Relaxed structures: Pca21 ZrO2(110) on I4/mcm Ba3SiO5(112)

2 cells of ZrO2(110) on 1 of Ba3SiO5(112), with [1-10] along [11-1]; the film is strained by +4.1% and +0.8% in the plane and −1.4% along its normal. The learned potential PET-MAD placed the film on the substrate, for up to three pairs of terminations. DFT then relaxed up to 6 Å on each side of the interface, with the rest of the substrate held and the rest of the film rigid, and the same atoms of each slab alone.

The interface (30 Ba, 130 O, 10 Si and 40 Zr atoms), relaxed in r2SCAN+rVV10:
210
Lattice="7.6082 0 0 0 10.2555 0 0 0 51.2" pbc="T T F"
Ba 6.885 0.659 6.82
O 4.858 2.615 7.016
Ba 4.019 5.112 6.977
O 6.074 8.958 7.925
Ba 0.96 7.552 7.959
O 6.083 6.344 8.073
O 3.689 7.572 8.093
O 1.861 5.057 8.234
O 1.148 0.052 8.279
Si 5.267 7.684 8.525
Si 5.233 2.584 8.595
O 6.857 2.461 8.779
Ba 1.876 2.54 8.862
O 4.634 3.926 9.322
O 4.534 1.314 9.354
O 5.251 7.791 10.169
Ba 3.133 9.604 10.215
Ba 6.911 5.059 10.361
Ba 3.138 5.839 10.432
Ba 6.909 10.253 10.438
O 0.89 7.673 10.601
O 1.75 1.252 11.557
O 1.756 3.869 11.554
Ba 4.349 2.553 11.782
O 7.036 2.576 11.968
O 4.848 0 12.249
Si 1.044 2.564 12.249
O 4.848 5.128 12.249
Si 1.044 7.692 12.249
O 2.656 7.692 12.557
Ba 5.32 7.692 12.766
O 0.318 6.378 12.912
O 0.318 9.005 12.912
O 1.203 2.564 13.883
Ba 2.772 0 14.143
Ba 6.576 0.7 14.143
Ba 6.576 4.428 14.143
Ba 2.772 5.128 14.143
O 4.342 2.564 14.404
O 5.227 6.378 15.374
O 5.227 9.005 15.374
Ba 0.225 7.692 15.521
O 2.888 7.692 15.73
O 0.696 0 16.037
Si 4.5 2.564 16.037
O 0.696 5.128 16.037
Si 4.5 7.692 16.037
O 6.112 2.564 16.345
Ba 1.168 2.564 16.554
O 3.773 1.25 16.7
O 3.773 3.877 16.7
O 4.659 7.692 17.671
Ba 6.228 0 17.931
Ba 6.228 5.128 17.931
Ba 2.424 5.827 17.931
Ba 2.424 9.556 17.931
O 0.19 7.692 18.192
O 1.075 1.25 19.162
O 1.075 3.877 19.162
Ba 3.681 2.564 19.309
O 6.344 2.564 19.518
O 4.176 0.028 19.846
Si 0.349 2.57 19.821
Si 0.309 7.673 19.826
O 4.108 5.084 19.892
O 1.924 7.663 20.14
O 7.18 6.358 20.45
Ba 4.651 7.713 20.406
O 7.179 8.978 20.48
O 0.582 2.59 21.433
Ba 1.937 10.167 21.487
Ba 5.927 4.428 21.672
Ba 2.066 5.368 21.879
Ba 5.873 0.608 22.04
O 4.615 6.394 23.009
O 3.341 1.325 23.163
O 2.367 7.82 23.27
Ba 7.301 7.767 23.43
O 4.787 8.947 23.375
O 0.362 0.048 23.46
O 7.502 5.137 23.557
Si 3.901 7.657 23.737
O 5.621 2.642 23.819
O 3.305 3.901 23.781
Ba 0.765 2.733 24.007
Si 4.02 2.478 24.05
Ba 5.469 5.049 25.106
Ba 2.154 9.937 25.151
O 3.942 7.429 25.449
O 3.781 2.088 25.674
O 0.438 7.667 25.945
O 0.851 1.65 26.397
O 5.751 3.625 27.478
Zr 4.01 7.68 27.453
Zr 3.96 2.572 27.571
O 2.606 4.09 27.627
O 5.689 6.195 27.622
Zr 7.295 7.494 27.62
Zr 7.272 2.169 27.725
O 5.666 8.769 27.678
O 2.597 9.105 27.693
O 5.59 1.073 27.874
O 3.22 6.599 29.027
O 3.111 1.485 29.083
O 0.192 3.631 29.121
O 0.374 6.15 29.219
O 0.203 8.791 29.152
Zr 6.018 4.87 29.267
O 0.306 1.006 29.382
Zr 2.111 4.828 29.375
Zr 5.967 9.987 29.406
Zr 2.081 9.947 29.45
O 4.204 3.939 29.751
O 4.121 9.164 29.911
O 5.682 6.652 30.4
O 5.654 1.518 30.535
Zr 0.189 7.417 30.942
Zr 3.821 2.22 31.041
Zr 0.185 2.357 30.99
Zr 3.838 7.362 31.023
O 1.936 3.542 31.12
O 1.903 8.643 31.144
O 2.109 0.968 31.334
O 6.573 4.089 31.263
O 2.126 6.101 31.295
O 6.566 9.13 31.312
O 7.218 1.478 32.703
O 4.106 3.533 32.679
O 7.218 6.606 32.703
O 4.106 8.661 32.679
O 4.312 0.958 32.865
O 4.312 6.086 32.865
Zr 2.348 4.797 32.96
Zr 2.348 9.924 32.96
Zr 6.044 4.833 33.068
Zr 6.044 9.96 33.068
O 0.509 4.061 33.531
O 0.509 9.189 33.531
O 2.05 1.497 34.049
O 2.05 6.625 34.049
Zr 4.126 2.265 34.512
Zr 4.126 7.393 34.512
Zr 0.209 2.232 34.624
Zr 0.209 7.359 34.624
O 5.855 3.529 34.716
O 5.855 8.656 34.716
O 6.06 0.979 34.904
O 2.952 4.044 34.878
O 6.06 6.107 34.904
O 2.952 9.171 34.878
O 3.567 1.478 36.303
O 0.455 3.533 36.279
O 3.567 6.606 36.303
O 0.455 8.661 36.279
O 0.661 0.958 36.465
O 0.661 6.086 36.465
Zr 6.305 4.797 36.56
Zr 6.305 9.924 36.56
Zr 2.393 4.833 36.667
Zr 2.393 9.96 36.667
O 4.465 4.061 37.131
O 4.465 9.189 37.131
O 6.007 1.497 37.649
O 6.007 6.625 37.649
Zr 0.475 2.265 38.111
Zr 0.475 7.393 38.111
Zr 4.166 2.232 38.224
Zr 4.166 7.359 38.224
O 2.204 3.529 38.316
O 2.204 8.656 38.316
O 2.408 0.979 38.503
O 6.909 4.044 38.478
O 2.408 6.107 38.503
O 6.909 9.171 38.478
O 4.356 3.564 39.839
O 4.356 8.692 39.839
O 0.002 1.447 39.924
O 0.002 6.574 39.924
O 4.64 1.005 40.023
O 4.64 6.132 40.023
Zr 2.613 4.807 40.153
Zr 6.374 4.924 40.202
Zr 2.613 9.934 40.153
Zr 6.374 10.052 40.202
O 0.868 4.013 40.806
O 0.868 9.141 40.806
O 2.419 1.435 41.427
O 2.419 6.563 41.427
Zr 4.477 2.364 41.655
Zr 4.477 7.492 41.655
O 6.154 3.618 41.813
O 6.154 8.746 41.813
Zr 0.519 2.199 42.01
O 3.352 4.156 42.041
Zr 0.519 7.327 42.01
O 3.352 9.284 42.041
O 6.324 1.053 42.104
O 6.324 6.181 42.104
O 3.924 1.923 43.514
O 3.924 7.051 43.514
Zr 3.037 0.225 43.574
O 0.972 0.628 43.59
Zr 6.663 4.727 43.569
Zr 3.037 5.352 43.574
O 0.972 5.756 43.59
Zr 6.663 9.855 43.569
O 0.239 3.166 43.726
O 0.239 8.294 43.726
O 4.862 4.69 44.394
O 4.862 9.818 44.394

The strained slab of Pca21 ZrO2(110) alone (80 O and 40 Zr atoms), relaxed in r2SCAN+rVV10:
120
Lattice="7.6082 0 0 0 10.2555 0 0 0 30.72" pbc="T T F"
O 1.515 7.216 6.51
O 1.699 2.11 6.638
Zr 3.381 7.738 7.244
O 6.277 0.584 7.293
O 6.15 5.738 7.302
Zr 7.486 2.127 7.431
Zr 3.512 2.802 7.447
O 5.568 3.17 7.421
Zr 7.348 7.292 7.422
O 5.45 8.306 7.448
O 2.631 4.527 7.486
O 2.657 9.472 7.508
O 3.196 1.55 8.947
O 0.21 3.598 8.883
O 3.104 6.797 8.93
O 0.159 8.715 8.883
Zr 5.991 4.734 9.004
Zr 5.96 9.887 9.012
O 0.398 1.031 9.18
O 0.326 6.16 9.162
Zr 2.016 4.932 9.337
Zr 2.08 10.007 9.34
O 4.082 3.974 9.548
O 4.109 9.245 9.759
O 5.682 1.487 10.181
O 5.624 6.58 10.172
Zr 3.901 2.219 10.844
Zr 0.16 2.334 10.788
Zr 3.9 7.399 10.835
Zr 0.136 7.476 10.782
O 1.887 3.557 10.965
O 1.858 8.678 10.981
O 6.532 4.015 11.075
O 2.165 6.118 11.14
O 6.535 9.137 11.083
O 2.154 0.991 11.159
O 7.219 1.47 12.519
O 4.107 3.524 12.494
O 7.219 6.598 12.519
O 4.107 8.652 12.494
O 4.314 0.95 12.68
O 4.314 6.077 12.68
Zr 2.349 4.788 12.775
Zr 2.349 9.916 12.775
Zr 6.045 4.824 12.883
Zr 6.045 9.952 12.883
O 0.51 4.053 13.346
O 0.51 9.181 13.346
O 2.052 1.489 13.864
O 2.052 6.616 13.864
Zr 4.128 2.257 14.327
Zr 4.128 7.385 14.327
Zr 0.211 2.223 14.439
Zr 0.211 7.351 14.439
O 5.856 3.52 14.532
O 5.856 8.648 14.532
O 6.061 0.971 14.719
O 2.954 4.035 14.693
O 6.061 6.098 14.719
O 2.954 9.163 14.693
O 3.568 1.47 16.118
O 0.456 3.524 16.094
O 3.568 6.598 16.118
O 0.456 8.652 16.094
O 0.663 0.95 16.28
O 0.663 6.077 16.28
Zr 6.306 4.788 16.375
Zr 6.306 9.916 16.375
Zr 2.394 4.824 16.482
Zr 2.394 9.952 16.482
O 4.467 4.053 16.946
O 4.467 9.181 16.946
O 6.009 1.489 17.464
O 6.009 6.616 17.464
Zr 0.477 2.257 17.927
Zr 0.477 7.385 17.927
Zr 4.168 2.223 18.039
Zr 4.168 7.351 18.039
O 2.205 3.52 18.131
O 2.205 8.648 18.131
O 2.41 0.971 18.319
O 6.911 4.035 18.293
O 2.41 6.098 18.319
O 6.911 9.163 18.293
O 0.003 1.438 19.739
O 4.358 3.556 19.654
O 0.003 6.566 19.739
O 4.358 8.684 19.654
O 4.642 0.996 19.839
O 4.642 6.124 19.839
Zr 2.614 4.798 19.968
Zr 6.375 4.916 20.017
Zr 2.614 9.926 19.968
Zr 6.375 10.044 20.017
O 0.87 4.005 20.621
O 0.87 9.133 20.621
O 2.42 1.427 21.242
O 2.42 6.555 21.242
Zr 4.479 2.356 21.47
Zr 4.479 7.483 21.47
O 6.155 3.61 21.628
O 6.155 8.738 21.628
Zr 0.52 2.191 21.825
Zr 0.52 7.318 21.825
O 6.326 1.045 21.919
O 3.354 4.148 21.856
O 6.326 6.173 21.919
O 3.354 9.276 21.856
O 3.926 1.915 23.33
O 3.926 7.043 23.33
Zr 3.039 0.216 23.389
O 0.973 0.62 23.405
Zr 6.665 4.719 23.384
Zr 3.039 5.344 23.389
O 0.973 5.748 23.405
Zr 6.665 9.847 23.384
O 0.24 3.158 23.541
O 0.24 8.286 23.541
O 4.863 4.682 24.209
O 4.863 9.81 24.209

The interface (30 Ba, 130 O, 10 Si and 40 Zr atoms), relaxed in r2SCAN+rVV10:
210
Lattice="7.6082 0 0 0 10.2555 0 0 0 50.4" pbc="T T F"
Ba 6.885 0.659 6.814
O 4.858 2.615 7.01
Ba 4.019 5.112 6.971
O 6.074 8.958 7.918
Ba 0.96 7.552 7.953
O 6.083 6.344 8.067
O 3.689 7.572 8.086
O 1.861 5.057 8.228
O 1.148 0.052 8.272
Si 5.267 7.684 8.519
Si 5.233 2.584 8.589
O 6.857 2.461 8.773
Ba 1.876 2.54 8.856
O 4.534 1.314 9.347
O 4.634 3.926 9.316
O 5.251 7.791 10.163
Ba 3.133 9.604 10.209
Ba 6.911 5.059 10.354
Ba 3.138 5.839 10.425
Ba 6.909 10.253 10.432
O 0.89 7.673 10.595
O 1.756 3.869 11.548
O 1.75 1.252 11.551
Ba 4.349 2.553 11.776
O 7.036 2.576 11.961
O 4.848 0 12.243
Si 1.044 2.564 12.243
O 4.848 5.128 12.243
Si 1.044 7.692 12.243
O 2.656 7.692 12.55
Ba 5.32 7.692 12.76
O 0.318 6.378 12.906
O 0.318 9.005 12.906
O 1.203 2.564 13.876
Ba 2.772 0 14.137
Ba 6.576 0.7 14.137
Ba 6.576 4.428 14.137
Ba 2.772 5.128 14.137
O 4.342 2.564 14.398
O 5.227 6.378 15.368
O 5.227 9.005 15.368
Ba 0.225 7.692 15.514
O 2.888 7.692 15.724
O 0.696 0 16.031
Si 4.5 2.564 16.031
O 0.696 5.128 16.031
Si 4.5 7.692 16.031
O 6.112 2.564 16.338
Ba 1.168 2.564 16.548
O 3.773 1.25 16.694
O 3.773 3.877 16.694
O 4.659 7.692 17.665
Ba 6.228 0 17.925
Ba 6.228 5.128 17.925
Ba 2.424 5.827 17.925
Ba 2.424 9.556 17.925
O 0.19 7.692 18.186
O 1.075 1.25 19.156
O 1.075 3.877 19.156
Ba 3.681 2.564 19.302
O 6.344 2.564 19.512
O 4.188 0.021 19.812
Si 0.349 2.573 19.829
O 4.115 5.075 19.836
Si 0.325 7.669 19.816
O 1.943 7.674 20.102
O 7.214 6.348 20.436
Ba 4.66 7.706 20.378
O 7.195 8.962 20.495
O 0.571 2.601 21.451
Ba 1.917 10.148 21.452
Ba 5.928 4.463 21.647
Ba 2.015 5.347 21.767
Ba 5.91 0.596 21.955
O 3.452 1.277 22.904
O 4.533 6.295 22.855
O 2.263 7.705 23.243
O 4.676 8.851 23.169
O 0.436 0.063 23.588
O 5.605 2.675 23.63
O 3.196 3.83 23.574
Si 3.835 7.534 23.614
Ba 7.21 7.831 23.581
O 7.432 5.226 23.673
Si 4.005 2.46 23.828
Ba 0.705 2.866 24.132
Ba 2.481 9.895 24.957
Ba 5.302 4.913 25.158
O 3.962 7.35 25.281
O 3.75 2.056 25.421
O 6.628 3.656 27.001
O 6.605 8.77 27.026
O 1.773 0.83 27.108
O 1.862 5.965 27.089
Zr 3.556 7.17 27.317
O 1.796 8.419 27.277
Zr 3.576 2.054 27.427
O 1.784 3.252 27.408
Zr 0.054 2.052 27.643
O 5.628 6.237 27.576
Zr 0.095 7.195 27.583
O 5.606 1.188 27.732
O 4.077 3.849 28.242
O 4.022 8.947 28.257
Zr 1.956 4.646 28.841
Zr 5.885 9.663 28.765
Zr 5.915 4.542 28.852
Zr 1.926 9.721 28.859
O 0.173 5.779 29.139
O 0.176 0.639 29.188
O 3.186 1.136 29.241
O 3.257 6.304 29.202
O 7.577 3.227 29.317
O 0.05 8.348 29.285
O 5.587 0.639 30.605
O 2.527 3.736 30.607
O 5.612 5.772 30.589
O 2.521 8.853 30.62
O 5.388 3.203 30.811
O 5.407 8.315 30.809
Zr 7.329 1.883 30.948
Zr 7.344 7.031 30.939
Zr 3.696 1.952 31.039
Zr 3.702 7.089 31.027
O 1.601 1.171 31.483
O 1.605 6.294 31.452
O 0.051 3.733 31.985
O 0.051 8.86 31.985
Zr 5.583 4.501 32.448
Zr 5.583 9.629 32.448
Zr 1.892 4.467 32.56
Zr 1.892 9.595 32.56
O 3.855 0.637 32.652
O 3.855 5.765 32.652
O 6.757 1.152 32.814
O 3.65 3.215 32.84
O 6.757 6.279 32.814
O 3.65 8.342 32.84
O 1.647 0.641 34.215
O 6.143 3.714 34.239
O 1.647 5.768 34.215
O 6.143 8.842 34.239
O 1.44 3.194 34.401
O 1.44 8.321 34.401
Zr 3.405 1.905 34.496
Zr 3.405 7.032 34.496
Zr 7.317 1.941 34.603
Zr 7.317 7.069 34.603
O 5.244 1.169 35.067
O 5.244 6.297 35.067
O 3.702 3.733 35.585
O 3.702 8.86 35.585
Zr 1.626 4.501 36.047
Zr 1.626 9.629 36.047
Zr 5.543 4.467 36.159
Zr 5.543 9.595 36.159
O 7.506 0.637 36.252
O 7.506 5.765 36.252
O 2.8 1.152 36.414
O 7.301 3.215 36.439
O 2.8 6.279 36.414
O 7.301 8.342 36.439
O 5.298 0.641 37.814
O 2.186 3.714 37.839
O 5.298 5.768 37.814
O 2.186 8.842 37.839
O 5.092 3.194 38
O 5.092 8.321 38
Zr 7.056 1.905 38.095
Zr 7.056 7.032 38.095
Zr 3.36 1.941 38.203
Zr 3.36 7.069 38.203
O 1.287 1.169 38.666
O 1.287 6.297 38.666
O 7.355 3.72 39.182
O 7.355 8.848 39.182
Zr 5.229 4.535 39.587
Zr 5.229 9.663 39.587
Zr 1.605 4.444 39.72
Zr 1.605 9.572 39.72
O 3.534 0.625 39.827
O 3.534 5.753 39.827
O 6.446 1.143 40.025
O 6.446 6.271 40.025
O 3.346 3.208 40.063
O 3.346 8.336 40.063
O 1.312 0.631 41.38
O 5.764 3.652 41.371
O 1.312 5.758 41.38
O 5.764 8.78 41.371
O 1.178 3.197 41.564
O 1.178 8.324 41.564
Zr 7.059 1.955 41.828
Zr 7.059 7.083 41.828
Zr 3.071 1.921 41.877
Zr 3.071 7.049 41.877
O 4.929 1.144 42.281
O 4.929 6.271 42.281
O 3.425 3.66 43.05
Zr 5.397 4.442 43.118
Zr 1.272 4.608 43.114
O 3.425 8.788 43.05
Zr 5.397 9.57 43.118
Zr 1.272 9.736 43.114
O 7.148 0.58 43.305
O 7.148 5.708 43.305
O 2.4 1.032 43.601
O 7.003 3.276 43.585
O 2.4 6.16 43.601
O 7.003 8.404 43.585

The strained slab of Pca21 ZrO2(110) alone (80 O and 40 Zr atoms), relaxed in r2SCAN+rVV10:
120
Lattice="7.6082 0 0 0 10.2555 0 0 0 30.24" pbc="T T F"
O 1.952 0.707 6.872
O 6.537 3.59 6.856
O 1.952 5.834 6.871
O 6.537 8.718 6.857
O 1.79 3.144 7.144
O 1.79 8.272 7.143
Zr 3.557 1.879 7.322
Zr 0.06 2.045 7.33
Zr 3.557 7.007 7.322
Zr 0.06 7.173 7.33
O 5.517 1.083 7.41
O 5.517 6.211 7.41
O 4.009 3.701 8.164
O 4.008 8.829 8.164
Zr 1.888 4.521 8.616
Zr 5.869 4.482 8.579
Zr 1.888 9.648 8.616
Zr 5.869 9.61 8.579
O 0.157 0.632 8.88
O 0.157 5.76 8.88
O 3.188 1.088 9.075
O 0.019 3.195 9.07
O 3.188 6.216 9.075
O 0.019 8.323 9.07
O 5.601 0.634 10.385
O 2.497 3.702 10.424
O 5.601 5.762 10.385
O 2.497 8.829 10.424
O 5.406 3.181 10.621
O 5.406 8.309 10.621
Zr 7.339 1.876 10.723
Zr 7.339 7.003 10.723
Zr 3.706 1.969 10.857
Zr 3.706 7.097 10.857
O 1.588 1.152 11.265
O 1.588 6.28 11.265
O 0.048 3.728 11.781
O 0.048 8.856 11.781
Zr 5.58 4.496 12.244
Zr 5.58 9.624 12.244
O 3.851 0.632 12.448
Zr 1.889 4.463 12.356
O 3.851 5.76 12.448
Zr 1.889 9.59 12.356
O 6.754 1.147 12.61
O 3.646 3.21 12.635
O 6.754 6.275 12.61
O 3.646 8.338 12.635
O 1.643 0.636 14.01
O 6.14 3.709 14.035
O 1.643 5.764 14.01
O 6.14 8.837 14.035
O 1.437 3.189 14.196
O 1.437 8.317 14.196
Zr 3.401 1.9 14.291
Zr 3.401 7.028 14.291
Zr 7.313 1.936 14.399
Zr 7.313 7.064 14.399
O 5.241 1.165 14.862
O 5.241 6.292 14.862
O 3.699 3.728 15.38
O 3.699 8.856 15.38
Zr 1.623 4.496 15.843
Zr 1.623 9.624 15.843
O 7.503 0.632 16.048
Zr 5.54 4.463 15.955
O 7.503 5.76 16.048
Zr 5.54 9.59 15.955
O 2.797 1.147 16.209
O 7.298 3.21 16.235
O 2.797 6.275 16.209
O 7.298 8.338 16.235
O 5.295 0.636 17.61
O 2.183 3.709 17.634
O 5.295 5.764 17.61
O 2.183 8.837 17.634
O 5.088 3.189 17.796
O 5.088 8.317 17.796
Zr 7.053 1.9 17.891
Zr 7.053 7.028 17.891
Zr 3.357 1.936 17.998
Zr 3.357 7.064 17.998
O 1.284 1.165 18.462
O 1.284 6.292 18.462
O 7.351 3.716 18.978
O 7.351 8.843 18.978
Zr 5.226 4.531 19.382
Zr 5.226 9.658 19.382
Zr 1.601 4.439 19.515
Zr 1.601 9.567 19.515
O 3.53 0.621 19.622
O 3.53 5.748 19.622
O 6.442 1.138 19.821
O 6.442 6.266 19.821
O 3.342 3.204 19.858
O 3.342 8.331 19.858
O 1.308 0.626 21.176
O 5.76 3.647 21.167
O 1.308 5.754 21.176
O 5.76 8.775 21.167
O 1.175 3.192 21.36
O 1.175 8.32 21.36
Zr 7.055 1.95 21.624
Zr 7.055 7.078 21.624
Zr 3.068 1.917 21.673
Zr 3.068 7.044 21.673
O 4.925 1.139 22.076
O 4.925 6.267 22.076
O 3.421 3.655 22.846
O 3.421 8.783 22.846
Zr 5.393 4.437 22.914
Zr 1.268 4.603 22.91
Zr 5.393 9.565 22.914
Zr 1.268 9.731 22.91
O 7.144 0.575 23.101
O 7.144 5.703 23.101
O 2.396 1.028 23.397
O 6.999 3.271 23.381
O 2.396 6.155 23.397
O 6.999 8.399 23.381
